Relaxed surfaces of NCoLi2 (P-3m1)

Miller indices refer to the conventional cell with roughly a = 3.7 Å, c = 3.6 Å. A slab's termination, or an adsorbate's site, needn't be the most stable one. Unless it was free, the lattice is the bulk crystal's, which may come from another functional.

A (21-30) slab (20 Co, 40 Li and 20 N atoms), relaxed in r2SCAN with the first 32 atoms held:
80
Lattice="7.1042 0 0 0.0103 9.91 0 0 0 25.9165" pbc="T T F"
Li 3.155 3.549 10.711
Li 6.708 3.549 10.711
N 0.01 1.426 11.12
Co 1.786 1.421 11.124
N 3.562 1.426 11.12
Co 5.338 1.421 11.124
Li 0.427 9.213 11.529
Li 3.98 9.213 11.529
Li 3.161 7.092 11.935
Li 6.713 7.092 11.935
N 0.015 4.969 12.344
Co 1.791 4.974 12.34
N 3.568 4.969 12.344
Co 5.344 4.974 12.34
Li 0.422 2.846 12.753
Li 3.974 2.846 12.753
Li 3.155 0.721 13.164
Li 6.708 0.721 13.164
N 0.021 8.508 13.572
Co 1.797 8.504 13.576
N 3.573 8.508 13.572
Co 5.349 8.504 13.576
Li 0.427 6.385 13.981
Li 3.98 6.385 13.981
Li 3.161 4.265 14.388
Li 6.713 4.265 14.388
N 0.015 2.141 14.797
Co 1.791 2.146 14.793
N 3.568 2.141 14.797
Co 5.344 2.146 14.793
Li 0.422 0.019 15.205
Li 3.974 0.019 15.205
Li 3.488 2.884 7.03
Li 7.041 2.884 7.03
Co 1.843 0.911 7.542
Co 5.395 0.911 7.542
N 0.064 0.909 7.59
N 3.616 0.909 7.59
Li 0.285 8.848 7.631
Li 3.838 8.848 7.631
Li 3.354 6.156 8.19
Li 6.907 6.156 8.19
Co 1.803 4.214 8.644
Co 5.355 4.214 8.644
N 0.029 4.216 8.709
N 3.581 4.216 8.709
Li 0.362 2.159 9.146
Li 3.915 2.159 9.146
Li 3.184 0.047 9.492
Li 6.737 0.047 9.492
Co 1.808 7.772 9.618
Co 5.36 7.772 9.619
N 0.033 7.772 9.668
N 3.585 7.771 9.668
Li 0.466 5.67 10.286
Li 4.018 5.67 10.286
Li 3.122 7.808 15.631
Li 6.674 7.807 15.631
N 3.556 5.706 16.249
N 7.108 5.706 16.249
Co 1.78 5.705 16.298
Co 5.332 5.705 16.298
Li 0.393 3.52 16.425
Li 3.946 3.52 16.425
Li 3.215 1.409 16.771
Li 6.767 1.409 16.771
N 3.559 9.262 17.207
N 7.111 9.262 17.207
Co 1.785 9.263 17.273
Co 5.337 9.263 17.273
Li 0.233 7.321 17.726
Li 3.786 7.322 17.727
N 3.514 2.658 18.327
N 7.066 2.658 18.327
Li 3.302 4.629 18.285
Li 6.855 4.629 18.286
Co 1.735 2.656 18.375
Co 5.287 2.657 18.375
Li 0.089 0.684 18.887
Li 3.642 0.684 18.887
